Relaxed point defects in FeCo7 (Fm-3m)

Each is one defect in a periodic cell, named by the atoms that it adds and removes. Nearby atoms may have rearranged, and its site needn't be the most stable one. Unless it was free, the lattice is the bulk crystal's, which may come from another functional.

Hg in place of one Fe atom (Co56Fe7Hg, net moment 119 μB), relaxed in r2SCAN:
64
Lattice="7.0513 0 -7.0513 -7.0513 -7.0513 0 0 7.0513 -7.0513" pbc="T T T"
Co 3.534 1.769 -12.334
Co 1.769 3.534 -12.334
Co 5.282 3.517 -12.334
Co 3.517 5.282 -12.334
Co 0 0 -10.571
Co 1.769 1.769 -10.569
Co 5.282 1.769 -10.585
Co 3.526 3.526 -10.577
Co 1.769 5.282 -10.585
Co 5.282 5.282 -10.569
Co 0 -1.763 -8.815
Co -1.763 0 -8.815
Co 1.763 0 -8.815
Co 0 1.763 -8.815
Co 3.517 1.769 -8.82
Co 1.769 3.517 -8.82
Co 5.282 3.534 -8.82
Co 3.534 5.282 -8.82
Co 0 -3.519 -7.051
Co -1.763 -1.763 -7.051
Co 1.763 -1.763 -7.051
Co -3.519 0 -7.051
Fe 0 0 -7.051
Co 3.519 0 -7.051
Co -1.763 1.763 -7.051
Co 1.763 1.763 -7.051
Co 5.23 1.821 -7.051
Co 0 3.519 -7.051
Fe 3.526 3.526 -7.051
Co 1.821 5.23 -7.051
Co -3.534 -5.282 -5.282
Co -5.282 -3.534 -5.282
Co -1.769 -3.517 -5.282
Co -3.517 -1.769 -5.282
Co 0 -1.763 -5.288
Co -1.763 0 -5.288
Co 1.763 0 -5.288
Co 0 1.763 -5.288
Co 0 -5.23 -5.23
Co -5.23 0 -5.23
Co 5.23 0 -5.23
Co 0 5.23 -5.23
Co -5.282 -5.282 -3.534
Co -1.769 -5.282 -3.517
Co -3.526 -3.526 -3.526
Fe 0 -3.526 -3.526
Co -5.282 -1.769 -3.517
Co -1.769 -1.769 -3.534
Fe -3.526 0 -3.526
Co 0 0 -3.532
Fe 3.526 0 -3.526
Fe 0 3.526 -3.526
Co -3.517 -5.282 -1.769
Co -5.282 -3.517 -1.769
Co -1.769 -3.534 -1.769
Co -3.534 -1.769 -1.769
Co 0 -1.821 -1.821
Co -1.821 0 -1.821
Co 1.821 0 -1.821
Co 0 1.821 -1.821
Co -5.23 -5.23 0
Fe -3.526 -3.526 0
Co -1.821 -1.821 0
Hg 0 0 0

Hg in place of one Co atom (Co55Fe8Hg, net moment 119.9 μB), relaxed in r2SCAN:
64
Lattice="7.0513 0 -7.0513 -7.0513 -7.0513 0 0 7.0513 -7.0513" pbc="T T T"
Co 0 -1.764 -12.337
Co 3.519 1.763 -12.34
Co 5.288 3.528 -12.338
Co 5.229 6.989 -12.332
Fe 0 -3.522 -10.574
Co 5.288 1.764 -10.575
Co 3.529 3.532 -10.571
Co 1.77 5.3 -10.569
Co 5.28 5.281 -10.57
Co 0 -0.066 -10.511
Co -1.822 1.755 -10.515
Co 1.822 1.755 -10.515
Co 0 -5.286 -8.815
Co 0 -1.763 -8.814
Co -1.772 -0.007 -8.807
Co 1.772 -0.007 -8.807
Co 0 1.76 -8.813
Co 3.526 1.763 -8.814
Co 1.77 3.534 -8.803
Co 5.28 3.533 -8.821
Co 3.525 5.289 -8.814
Co 1.77 7.043 -8.825
Co 0 -3.459 -7.118
Co -1.772 -1.756 -7.059
Co 1.772 -1.756 -7.059
Co -3.522 -0.006 -7.058
Fe 0 -0.003 -7.055
Co 3.522 -0.006 -7.058
Co -1.763 1.761 -7.053
Co 1.763 1.761 -7.053
Co 5.229 1.771 -7.113
Fe -3.509 3.533 -7.058
Co 0 3.527 -7.053
Fe 3.509 3.533 -7.058
Co 1.77 5.278 -7.059
Co -3.519 -5.289 -5.289
Hg 0 -5.289 -5.289
Co -5.288 -3.524 -5.287
Co -1.822 -3.464 -5.297
Co 1.822 -3.464 -5.297
Co -3.526 -1.763 -5.289
Co 0 -1.762 -5.291
Co 3.526 -1.763 -5.289
Co -5.229 -0.062 -5.28
Co -1.763 -0.002 -5.29
Co 1.763 -0.002 -5.29
Co 0 1.763 -5.289
Co -5.288 -5.287 -3.524
Co -3.529 -3.519 -3.519
Fe 0 -3.459 -3.459
Co -5.28 -1.77 -3.518
Co -1.77 -1.752 -3.518
Fe -3.509 -0.007 -3.519
Co 0 -0.001 -3.524
Fe 3.509 -0.007 -3.519
Co -3.526 -5.289 -1.763
Co -5.28 -3.518 -1.77
Co -1.77 -3.518 -1.752
Co -3.525 -1.763 -1.763
Co 0 -1.763 -1.763
Co -1.77 -0.008 -1.774
Co -5.229 -5.28 -0.062
Fe 0 -0.066 -0.066
Co -1.77 -1.774 -0.008
